Relaxed structures from a DFT study of these cases:
- tetrakis(dimethylamido)molybdenum adsorbed on a full inhibitor layer of bis(dimethylamino)dimethylsilane (bound by SiMe2(NMe2)2 → SiC4H12N* + C2H6N*; 1.1 per nm²) on bare TiN(100)
- the reaction Mo(NMe2)4 → C8H23MoN4* + H* (by C-H scission, on the surface's metal atoms; Mo(NMe2)4 = tetrakis(dimethylamido)molybdenum) at a full inhibitor layer of bis(dimethylamino)dimethylsilane (bound by SiMe2(NMe2)2 → SiC4H12N* + C2H6N*; 1.1 per nm²) on bare TiN(100)
- the reaction [C4H12NSi]* + Mo(NMe2)4 → NMe2* + [C4H12NSi]Mo(NMe2)3* (Mo(NMe2)4 = tetrakis(dimethylamido)molybdenum) at a full inhibitor layer of bis(dimethylamino)dimethylsilane (bound by SiMe2(NMe2)2 → SiC4H12N* + C2H6N*; 1.1 per nm²) on bare TiN(100)
- tetrakis(dimethylamido)molybdenum adsorbed on a full inhibitor layer of bis(dimethylamino)dimethylsilane (bound by SiMe2(NMe2)2 → SiC4H12N* + C2H6N*; 1.1 per nm²), less one molecule per cell, on bare TiN(100)
- the reaction Mo(NMe2)4 → C8H23MoN4* + H* (by C-H scission, on the surface's metal atoms; Mo(NMe2)4 = tetrakis(dimethylamido)molybdenum) at a full inhibitor layer of bis(dimethylamino)dimethylsilane (bound by SiMe2(NMe2)2 → SiC4H12N* + C2H6N*; 1.1 per nm²), less one molecule per cell, on bare TiN(100)
- the reaction [C4H12NSi]* + Mo(NMe2)4 → NMe2* + [C4H12NSi]Mo(NMe2)3* (Mo(NMe2)4 = tetrakis(dimethylamido)molybdenum) at a full inhibitor layer of bis(dimethylamino)dimethylsilane (bound by SiMe2(NMe2)2 → SiC4H12N* + C2H6N*; 1.1 per nm²), less one molecule per cell, on bare TiN(100)

They can include metastable forms and reference structures, such as a clean host or a free molecule. Learned potentials proposed many of the starting structures, and made any amorphous part.

A slab (C20H60MoN88Si2Ti80), relaxed in r2SCAN+rVV10 with the first 80 atoms held:
251
Lattice="13.3585 0 0 0 13.3585 0 0 0 27.5" pbc="T T F"
N 0 0 6
N 6.679 0 6
Ti 4.676 0.668 6
Ti 11.355 0.668 6
N 2.672 1.336 6
N 9.351 1.336 6
Ti 0.668 2.004 6
Ti 7.347 2.004 6
N 5.343 2.672 6
N 12.023 2.672 6
Ti 3.34 3.34 6
Ti 10.019 3.34 6
N 1.336 4.008 6
N 8.015 4.008 6
Ti 6.011 4.676 6
Ti 12.691 4.676 6
N 4.008 5.343 6
N 10.687 5.343 6
Ti 2.004 6.011 6
Ti 8.683 6.011 6
N 0 6.679 6
N 6.679 6.679 6
Ti 4.676 7.347 6
Ti 11.355 7.347 6
N 2.672 8.015 6
N 9.351 8.015 6
Ti 0.668 8.683 6
Ti 7.347 8.683 6
N 5.343 9.351 6
N 12.023 9.351 6
Ti 3.34 10.019 6
Ti 10.019 10.019 6
N 1.336 10.687 6
N 8.015 10.687 6
Ti 6.011 11.355 6
Ti 12.691 11.355 6
N 4.008 12.023 6
N 10.687 12.023 6
Ti 2.004 12.691 6
Ti 8.683 12.691 6
Ti 0 0 8.112
Ti 6.679 0 8.112
N 4.676 0.668 8.112
N 11.355 0.668 8.112
Ti 2.672 1.336 8.112
Ti 9.351 1.336 8.112
N 0.668 2.004 8.112
N 7.347 2.004 8.112
Ti 5.343 2.672 8.112
Ti 12.023 2.672 8.112
N 3.34 3.34 8.112
N 10.019 3.34 8.112
Ti 1.336 4.008 8.112
Ti 8.015 4.008 8.112
N 6.011 4.676 8.112
N 12.691 4.676 8.112
Ti 4.008 5.343 8.112
Ti 10.687 5.343 8.112
N 2.004 6.011 8.112
N 8.683 6.011 8.112
Ti 0 6.679 8.112
Ti 6.679 6.679 8.112
N 4.676 7.347 8.112
N 11.355 7.347 8.112
Ti 2.672 8.015 8.112
Ti 9.351 8.015 8.112
N 0.668 8.683 8.112
N 7.347 8.683 8.112
Ti 5.343 9.351 8.112
Ti 12.023 9.351 8.112
N 3.34 10.019 8.112
N 10.019 10.019 8.112
Ti 1.336 10.687 8.112
Ti 8.015 10.687 8.112
N 6.011 11.355 8.112
N 12.691 11.355 8.112
Ti 4.008 12.023 8.112
Ti 10.687 12.023 8.112
N 2.004 12.691 8.112
N 8.683 12.691 8.112
Ti 4.693 0.662 10.233
Ti 11.39 0.658 10.208
N 2.677 1.332 10.24
N 9.36 1.338 10.236
Ti 0.66 1.975 10.217
Ti 7.329 1.991 10.229
N 5.341 2.669 10.232
N 12.024 2.673 10.236
Ti 3.346 3.326 10.222
Ti 10.023 3.356 10.228
N 1.331 4.002 10.24
N 8.013 4.008 10.232
Ti 6.006 4.67 10.221
Ti 12.671 4.694 10.24
N 4.006 5.35 10.235
N 10.687 5.344 10.238
Ti 2 6.017 10.225
Ti 8.711 6.018 10.23
N -0.001 6.679 10.236
N 6.68 6.679 10.237
Ti 11.354 7.333 10.214
Ti 4.678 7.373 10.2
N 2.671 8.019 10.231
N 9.343 8.019 10.235
Ti 0.657 8.675 10.223
Ti 7.316 8.696 10.223
N 12.025 9.357 10.238
Ti 3.376 10.013 10.222
Ti 10.026 10.007 10.22
N 1.343 10.683 10.235
N 8.018 10.687 10.234
Ti 6.009 11.351 10.226
Ti 12.701 11.385 10.207
N 4.003 12.025 10.24
N 10.682 12.025 10.237
Ti 1.981 12.704 10.214
Ti 8.663 12.699 10.224
N 6.678 13.353 10.235
N 0.002 0 10.253
N 5.344 9.354 10.253
Ti 2.582 1.363 12.227
Ti 9.364 1.365 12.22
Ti 12.05 2.655 12.226
Ti 5.365 2.77 12.236
Ti 1.345 4.013 12.223
Ti 8.01 4.009 12.215
Ti 3.981 5.351 12.222
Ti 0.098 6.658 12.239
Ti 6.668 6.657 12.222
Ti 2.682 8.037 12.226
Ti 9.268 8.057 12.223
Ti 12.047 9.436 12.217
Ti 1.328 10.686 12.213
Ti 8.018 10.684 12.22
Ti 3.979 11.935 12.225
Ti 10.666 12.034 12.223
N 11.349 0.669 12.348
Ti 10.636 5.23 12.313
N 4.671 7.327 12.319
N 6.011 11.361 12.344
N 2.018 12.682 12.342
Ti 6.804 13.333 12.302
N 0.668 2.011 12.374
N 7.346 2.011 12.369
N 3.335 3.337 12.382
N 10.018 3.319 12.403
N 6.006 4.688 12.399
N 12.698 4.68 12.38
N 2.013 6.018 12.402
N 8.676 6.021 12.368
N 0.664 8.691 12.384
N 7.348 8.68 12.383
N 3.331 10.022 12.359
N 10.022 10.02 12.383
N 12.683 11.343 12.358
N 8.709 12.691 12.39
Ti 5.355 9.339 12.502
Ti 0.001 13.329 12.522
N 4.663 0.669 12.659
N 11.357 7.372 12.69
Si 4.948 0.62 14.371
Si 11.298 7.111 14.395
N 5.199 9.169 14.511
N 0.006 13.281 14.516
N 6.623 0.031 14.633
H 3.108 9.07 14.649
H 5.534 3.074 14.712
N 10.663 5.452 14.661
H 0.426 6.635 14.745
H 7.516 1.94 14.847
H 12.807 1.905 14.841
H 12.526 4.476 14.814
H 6.073 11.345 14.843
H 0.924 11.413 14.778
H 8.637 6.044 14.864
H 9.137 8.339 14.869
H 3.831 11.775 14.884
H 8.613 0.563 15.042
H 3.842 2.736 15.041
H 3.931 7.518 14.969
H 7.232 9.337 14.991
H 7.805 11.7 15.028
C 4.847 2.326 15.134
H 2.152 3.977 15.098
H 8.944 4.315 15.075
H 6.615 7.688 15.109
C 4.003 8.62 15.096
H 2.734 13.145 15.11
H 11.113 3.466 15.153
C 12.986 7.233 15.204
H 13.327 8.272 15.194
H 10.549 9.321 15.227
C 6.789 12.061 15.24
C 3.77 12.815 15.239
H 11.553 0.733 15.3
C 7.601 0.934 15.25
C 12.647 0.91 15.274
C 11.547 4.463 15.286
C 9.337 5.322 15.275
C 10.154 8.303 15.278
C 6.35 8.757 15.271
H 12.598 11.459 15.321
C 0.171 12.058 15.252
H 6.391 5.039 15.852
H 2.361 5.546 15.907
C 1.955 4.538 16.031
H 0.864 4.619 16.13
H 5.087 2.275 16.201
H 12.925 6.903 16.246
H 3.949 8.81 16.18
H 7.476 0.966 16.341
H 12.992 0.953 16.319
H 10.054 8.022 16.332
H 6.681 12.111 16.333
H 0.515 12.244 16.282
H 3.994 12.781 16.311
H 2.253 1.943 16.382
H 11.657 4.641 16.366
H 9.388 5.446 16.366
H 6.191 8.876 16.356
H 5.382 6.318 16.557
C 6.133 5.561 16.789
H 7.039 6.086 17.131
H 6.929 3.09 17.196
N 2.531 3.894 17.195
C 2.095 2.513 17.31
H 1.018 2.465 17.527
H 1.945 8.051 17.745
N 5.631 4.655 17.805
H 2.628 2.013 18.122
C 6.582 3.603 18.105
H 1.313 6.433 18.098
Mo 3.782 4.788 18.384
C 2.002 7.205 18.445
H 4.312 8.555 18.442
N 3.353 6.675 18.505
H 7.475 4.013 18.599
H 6.135 2.863 18.773
H 5.292 7.228 19.089
C 4.283 7.645 19.059
H 1.656 7.565 19.425
H 1.505 3.684 19.912
N 3.566 4.003 20.142
H 4.001 7.951 20.077
C 2.265 3.659 20.694
H 5.536 4.369 20.756
H 2.276 2.648 21.126
C 4.583 4.05 21.18
H 1.964 4.352 21.493
H 4.725 3.059 21.635
H 4.312 4.743 21.989

A slab (C20H60MoN88Si2Ti80), relaxed in r2SCAN+rVV10 with the first 80 atoms held:
251
Lattice="13.3585 0 0 0 13.3585 0 0 0 27.5" pbc="T T F"
N 0 0 6
N 6.679 0 6
Ti 4.676 0.668 6
Ti 11.355 0.668 6
N 2.672 1.336 6
N 9.351 1.336 6
Ti 0.668 2.004 6
Ti 7.347 2.004 6
N 5.343 2.672 6
N 12.023 2.672 6
Ti 3.34 3.34 6
Ti 10.019 3.34 6
N 1.336 4.008 6
N 8.015 4.008 6
Ti 6.011 4.676 6
Ti 12.691 4.676 6
N 4.008 5.343 6
N 10.687 5.343 6
Ti 2.004 6.011 6
Ti 8.683 6.011 6
N 0 6.679 6
N 6.679 6.679 6
Ti 4.676 7.347 6
Ti 11.355 7.347 6
N 2.672 8.015 6
N 9.351 8.015 6
Ti 0.668 8.683 6
Ti 7.347 8.683 6
N 5.343 9.351 6
N 12.023 9.351 6
Ti 3.34 10.019 6
Ti 10.019 10.019 6
N 1.336 10.687 6
N 8.015 10.687 6
Ti 6.011 11.355 6
Ti 12.691 11.355 6
N 4.008 12.023 6
N 10.687 12.023 6
Ti 2.004 12.691 6
Ti 8.683 12.691 6
Ti 0 0 8.112
Ti 6.679 0 8.112
N 4.676 0.668 8.112
N 11.355 0.668 8.112
Ti 2.672 1.336 8.112
Ti 9.351 1.336 8.112
N 0.668 2.004 8.112
N 7.347 2.004 8.112
Ti 5.343 2.672 8.112
Ti 12.023 2.672 8.112
N 3.34 3.34 8.112
N 10.019 3.34 8.112
Ti 1.336 4.008 8.112
Ti 8.015 4.008 8.112
N 6.011 4.676 8.112
N 12.691 4.676 8.112
Ti 4.008 5.343 8.112
Ti 10.687 5.343 8.112
N 2.004 6.011 8.112
N 8.683 6.011 8.112
Ti 0 6.679 8.112
Ti 6.679 6.679 8.112
N 4.676 7.347 8.112
N 11.355 7.347 8.112
Ti 2.672 8.015 8.112
Ti 9.351 8.015 8.112
N 0.668 8.683 8.112
N 7.347 8.683 8.112
Ti 5.343 9.351 8.112
Ti 12.023 9.351 8.112
N 3.34 10.019 8.112
N 10.019 10.019 8.112
Ti 1.336 10.687 8.112
Ti 8.015 10.687 8.112
N 6.011 11.355 8.112
N 12.691 11.355 8.112
Ti 4.008 12.023 8.112
Ti 10.687 12.023 8.112
N 2.004 12.691 8.112
N 8.683 12.691 8.112
Ti 4.693 0.662 10.233
Ti 11.389 0.658 10.207
N 2.677 1.332 10.239
N 9.36 1.338 10.236
Ti 0.66 1.975 10.216
Ti 7.328 1.991 10.229
N 5.341 2.669 10.232
N 12.024 2.673 10.236
Ti 3.345 3.326 10.222
Ti 10.024 3.356 10.228
N 1.331 4.002 10.24
N 8.013 4.008 10.231
Ti 6.006 4.669 10.221
Ti 12.671 4.694 10.24
N 4.006 5.35 10.236
N 10.687 5.344 10.238
Ti 1.999 6.018 10.225
Ti 8.711 6.017 10.229
N -0.001 6.679 10.235
N 6.68 6.679 10.236
Ti 11.354 7.332 10.217
Ti 4.678 7.372 10.2
N 2.671 8.02 10.231
N 9.344 8.019 10.235
Ti 0.656 8.674 10.224
Ti 7.317 8.696 10.223
N 12.025 9.357 10.239
Ti 3.376 10.013 10.222
Ti 10.026 10.008 10.219
N 1.343 10.683 10.235
N 8.018 10.687 10.233
Ti 6.009 11.352 10.226
Ti 12.7 11.384 10.208
N 4.003 12.025 10.239
N 10.682 12.025 10.237
Ti 1.981 12.704 10.213
Ti 8.663 12.699 10.224
N 6.679 13.353 10.235
N 0.002 0 10.253
N 5.344 9.354 10.253
Ti 2.582 1.363 12.226
Ti 9.364 1.365 12.22
Ti 12.049 2.655 12.225
Ti 5.364 2.77 12.236
Ti 1.346 4.013 12.223
Ti 8.009 4.008 12.215
Ti 3.981 5.351 12.223
Ti 0.098 6.657 12.24
Ti 6.668 6.657 12.222
Ti 2.682 8.037 12.226
Ti 9.268 8.056 12.222
Ti 12.046 9.436 12.218
Ti 1.328 10.686 12.213
Ti 8.018 10.683 12.22
Ti 3.979 11.935 12.225
Ti 10.667 12.034 12.223
N 11.349 0.67 12.347
Ti 10.635 5.232 12.314
N 4.671 7.327 12.318
N 6.011 11.361 12.344
N 2.018 12.682 12.341
Ti 6.804 13.334 12.302
N 0.668 2.012 12.371
N 7.346 2.011 12.369
N 3.335 3.337 12.382
N 10.018 3.319 12.402
N 6.006 4.687 12.399
N 12.697 4.679 12.381
N 2.014 6.018 12.402
N 8.675 6.021 12.366
N 0.664 8.691 12.384
N 7.349 8.68 12.382
N 3.331 10.022 12.359
N 10.022 10.02 12.384
N 12.683 11.344 12.361
N 8.709 12.691 12.39
Ti 5.356 9.338 12.502
Ti 0.001 13.33 12.523
N 4.663 0.668 12.658
N 11.357 7.373 12.691
Si 4.944 0.611 14.37
Si 11.323 7.103 14.395
N 5.201 9.169 14.509
N 0.006 13.301 14.516
N 6.621 0.031 14.634
H 3.109 9.08 14.645
H 5.501 3.068 14.717
N 10.66 5.456 14.661
H 0.446 6.556 14.71
H 7.501 1.947 14.849
H 12.828 1.935 14.813
H 12.51 4.456 14.823
H 6.082 11.342 14.844
H 0.889 11.418 14.794
H 8.644 6.082 14.863
H 9.201 8.372 14.917
H 3.839 11.753 14.865
H 8.608 0.578 15.043
H 3.925 7.524 14.972
H 7.236 9.325 14.985
H 7.812 11.706 15.03
C 4.827 2.311 15.143
H 3.817 2.711 15.057
H 11.082 3.462 15.15
H 8.921 4.35 15.081
H 6.608 7.682 15.11
C 4.002 8.627 15.095
H 2.734 13.117 15.1
H 2.05 3.82 15.225
C 13.027 7.174 15.18
H 0.038 8.203 15.18
H 10.638 9.327 15.244
C 6.794 12.063 15.241
C 3.771 12.79 15.226
H 11.569 0.782 15.306
C 7.593 0.941 15.251
C 12.664 0.949 15.265
C 11.527 4.454 15.288
C 9.332 5.35 15.277
C 10.224 8.316 15.305
C 6.351 8.752 15.268
C 0.157 12.086 15.269
H 12.573 11.508 15.361
H 6.342 4.999 15.816
H 2.246 5.415 15.986
H 5.075 2.26 16.208
C 1.878 4.399 16.152
H 12.967 6.833 16.219
H 3.947 8.821 16.178
H 7.468 0.971 16.342
H 13.021 1.008 16.305
H 0.79 4.449 16.298
H 6.685 12.113 16.334
H 0.519 12.281 16.291
H 3.996 12.748 16.298
H 11.633 4.627 16.369
H 9.387 5.478 16.367
H 10.145 8.039 16.362
H 6.195 8.876 16.354
H 2.331 1.823 16.55
H 5.32 6.277 16.505
C 6.092 5.542 16.743
H 6.993 6.096 17.049
H 6.941 3.096 17.206
N 2.526 3.806 17.306
C 2.164 2.408 17.466
H 1.096 2.308 17.714
N 5.633 4.658 17.798
H 1.881 7.971 17.757
C 6.613 3.636 18.106
H 1.286 6.355 18.177
H 2.741 1.959 18.277
Mo 3.796 4.76 18.426
H 4.255 8.538 18.398
N 3.334 6.641 18.515
C 1.973 7.147 18.48
H 7.514 4.081 18.555
H 6.203 2.915 18.815
H 5.277 7.24 19.036
C 4.26 7.638 19.028
H 1.651 7.532 19.459
H 1.592 3.606 20.034
H 4.001 7.953 20.049
N 3.642 4.017 20.208
C 2.366 3.651 20.802
H 5.611 4.472 20.763
C 4.678 4.138 21.22
H 2.426 2.664 21.282
H 2.05 4.369 21.572
H 4.864 3.171 21.709
H 4.4 4.853 22.008

A slab (C20H60MoN88Si2Ti80), relaxed in r2SCAN+rVV10 with the first 80 atoms held:
251
Lattice="13.3585 0 0 0 13.3585 0 0 0 27.5" pbc="T T F"
N 0 0 6
N 6.679 0 6
Ti 4.676 0.668 6
Ti 11.355 0.668 6
N 2.672 1.336 6
N 9.351 1.336 6
Ti 0.668 2.004 6
Ti 7.347 2.004 6
N 5.343 2.672 6
N 12.023 2.672 6
Ti 3.34 3.34 6
Ti 10.019 3.34 6
N 1.336 4.008 6
N 8.015 4.008 6
Ti 6.011 4.676 6
Ti 12.691 4.676 6
N 4.008 5.343 6
N 10.687 5.343 6
Ti 2.004 6.011 6
Ti 8.683 6.011 6
N 0 6.679 6
N 6.679 6.679 6
Ti 4.676 7.347 6
Ti 11.355 7.347 6
N 2.672 8.015 6
N 9.351 8.015 6
Ti 0.668 8.683 6
Ti 7.347 8.683 6
N 5.343 9.351 6
N 12.023 9.351 6
Ti 3.34 10.019 6
Ti 10.019 10.019 6
N 1.336 10.687 6
N 8.015 10.687 6
Ti 6.011 11.355 6
Ti 12.691 11.355 6
N 4.008 12.023 6
N 10.687 12.023 6
Ti 2.004 12.691 6
Ti 8.683 12.691 6
Ti 0 0 8.112
Ti 6.679 0 8.112
N 4.676 0.668 8.112
N 11.355 0.668 8.112
Ti 2.672 1.336 8.112
Ti 9.351 1.336 8.112
N 0.668 2.004 8.112
N 7.347 2.004 8.112
Ti 5.343 2.672 8.112
Ti 12.023 2.672 8.112
N 3.34 3.34 8.112
N 10.019 3.34 8.112
Ti 1.336 4.008 8.112
Ti 8.015 4.008 8.112
N 6.011 4.676 8.112
N 12.691 4.676 8.112
Ti 4.008 5.343 8.112
Ti 10.687 5.343 8.112
N 2.004 6.011 8.112
N 8.683 6.011 8.112
Ti 0 6.679 8.112
Ti 6.679 6.679 8.112
N 4.676 7.347 8.112
N 11.355 7.347 8.112
Ti 2.672 8.015 8.112
Ti 9.351 8.015 8.112
N 0.668 8.683 8.112
N 7.347 8.683 8.112
Ti 5.343 9.351 8.112
Ti 12.023 9.351 8.112
N 3.34 10.019 8.112
N 10.019 10.019 8.112
Ti 1.336 10.687 8.112
Ti 8.015 10.687 8.112
N 6.011 11.355 8.112
N 12.691 11.355 8.112
Ti 4.008 12.023 8.112
Ti 10.687 12.023 8.112
N 2.004 12.691 8.112
N 8.683 12.691 8.112
Ti 11.398 0.659 10.208
N 2.682 1.331 10.243
N 9.365 1.338 10.235
Ti 0.68 2.001 10.235
Ti 7.334 1.988 10.215
N 5.334 2.67 10.231
N 12.028 2.675 10.242
Ti 3.308 3.323 10.234
Ti 10.026 3.361 10.229
N 8.011 4.008 10.225
Ti 5.995 4.668 10.224
N 4.003 5.345 10.228
N 10.693 5.343 10.242
Ti 1.991 5.983 10.226
Ti 8.702 6.019 10.216
N 0 6.675 10.234
N 6.675 6.679 10.231
Ti 11.354 7.329 10.229
Ti 4.674 7.373 10.198
N 2.667 8.013 10.229
N 9.341 8.02 10.233
Ti 0.653 8.669 10.225
Ti 7.309 8.7 10.221
N 12.024 9.355 10.237
Ti 3.382 10.019 10.228
Ti 10.028 10.011 10.218
N 1.345 10.685 10.238
N 8.018 10.688 10.234
Ti 6.007 11.351 10.228
Ti 12.702 11.38 10.21
N 4.002 12.027 10.239
N 10.684 12.028 10.235
Ti 1.981 12.72 10.226
Ti 8.662 12.7 10.221
N 6.675 13.355 10.242
N 0.005 0.006 10.257
Ti 4.689 0.663 10.269
N 1.331 3.999 10.256
Ti 12.704 4.683 10.258
N 5.342 9.353 10.255
Ti 9.365 1.363 12.218
Ti 12.052 2.662 12.233
Ti 5.379 2.763 12.232
Ti 8.008 4.012 12.204
Ti 3.981 5.351 12.234
Ti 0.09 6.65 12.249
Ti 6.663 6.657 12.213
Ti 2.681 8.044 12.209
Ti 9.271 8.058 12.212
Ti 12.04 9.435 12.218
Ti 1.327 10.683 12.214
Ti 8.016 10.69 12.222
Ti 3.993 11.925 12.236
Ti 10.665 12.034 12.22
N 11.346 0.674 12.335
Ti 2.601 1.352 12.316
N 7.354 2.016 12.338
N 3.357 3.342 12.343
Ti 10.604 5.248 12.313
N 2.007 6.023 12.345
N 8.665 6.024 12.342
N 4.663 7.328 12.315
N 6.014 11.351 12.32
N 2.011 12.668 12.344
Ti 6.79 13.347 12.331
N 0.663 2.003 12.371
N 10.012 3.324 12.399
N 6.013 4.691 12.389
N 12.685 4.681 12.385
N 0.663 8.69 12.383
N 7.347 8.68 12.386
N 3.334 10.009 12.375
N 10.018 10.023 12.382
N 12.684 11.345 12.361
N 8.708 12.693 12.392
N 4.707 0.655 12.509
Ti 1.367 4.018 12.492
Ti 5.361 9.315 12.567
Ti 13.347 13.327 12.561
N 11.343 7.377 12.679
H 3.027 1.243 14.098
Si 4.65 0.7 14.293
Si 11.418 7.083 14.386
N 6.523 0.087 14.531
H 4.135 5.017 14.461
H 0.509 6.244 14.49
N 13.245 13.306 14.526
H 5.661 3.038 14.641
H 2.911 6.336 14.567
N 5.294 9.207 14.551
H 12.696 1.953 14.726
N 10.527 5.55 14.658
H 4.046 11.616 14.691
H 7.461 1.988 14.755
H 1.683 2.811 14.841
C 1.515 3.894 14.758
H 12.179 4.271 14.841
H 8.638 6.509 14.832
H 7.358 8.972 14.845
H 3.205 9.375 14.761
H 0.666 11.383 14.845
H 6.099 11.368 14.765
H 8.516 0.59 14.996
C 13.171 6.901 15.032
H 7.794 11.826 14.989
C 4.946 2.366 15.143
H 10.61 3.511 15.141
H 8.615 4.762 15.067
C 3.396 5.526 15.121
H 0.277 7.887 15.121
H 9.599 8.688 15.108
C 7.501 0.983 15.163
C 12.571 0.996 15.244
H 0.507 4.062 15.155
C 6.752 12.138 15.162
C 3.86 12.584 15.18
H 4.019 2.918 15.275
C 11.204 4.418 15.297
C 9.193 5.676 15.258
C 4.091 9.117 15.347
H 11.205 9.37 15.287
C 13.353 12.11 15.316
H 2.784 12.719 15.261
H 11.484 0.809 15.352
C 10.626 8.447 15.394
C 6.418 8.84 15.381
H 12.379 11.603 15.459
N 2.461 4.575 15.668
H 6.359 7.782 15.706
H 3.951 8.106 15.76
H 3.996 5.969 15.92
H 13.142 6.452 16.03
H 5.395 2.183 16.124
H 4.123 9.801 16.212
H 4.292 12.459 16.177
H 7.355 1.032 16.252
H 12.985 1.136 16.255
H 9.262 5.809 16.346
H 6.459 9.443 16.303
H 6.619 12.196 16.253
H 0.396 12.32 16.321
H 2.61 1.651 16.421
H 11.328 4.569 16.376
H 10.624 8.179 16.456
H 5.233 4.32 16.985
H 1.589 0.636 17.436
C 2.343 1.435 17.456
Mo 2.257 4.433 17.572
H 0.638 7.771 17.837
H 3.225 1.035 17.98
C 5.244 4.626 18.031
H 12.23 6.063 17.955
N 1.81 2.621 18.102
H 5.895 5.508 18.124
H 12.692 4.382 18.315
N 0.949 5.714 18.269
H 2.301 7.318 18.259
N 3.899 4.934 18.484
C 12.915 5.426 18.541
C 1.251 7.119 18.478
H 5.703 3.818 18.622
H 0.423 1.652 19.363
C 1.29 2.325 19.425
H 1.058 7.416 19.52
H 12.675 5.606 19.6
H 0.97 3.244 19.921
C 3.905 5.35 19.879
H 4.508 6.26 20.012
H 2.042 1.834 20.06
H 2.89 5.563 20.215
H 4.333 4.578 20.533
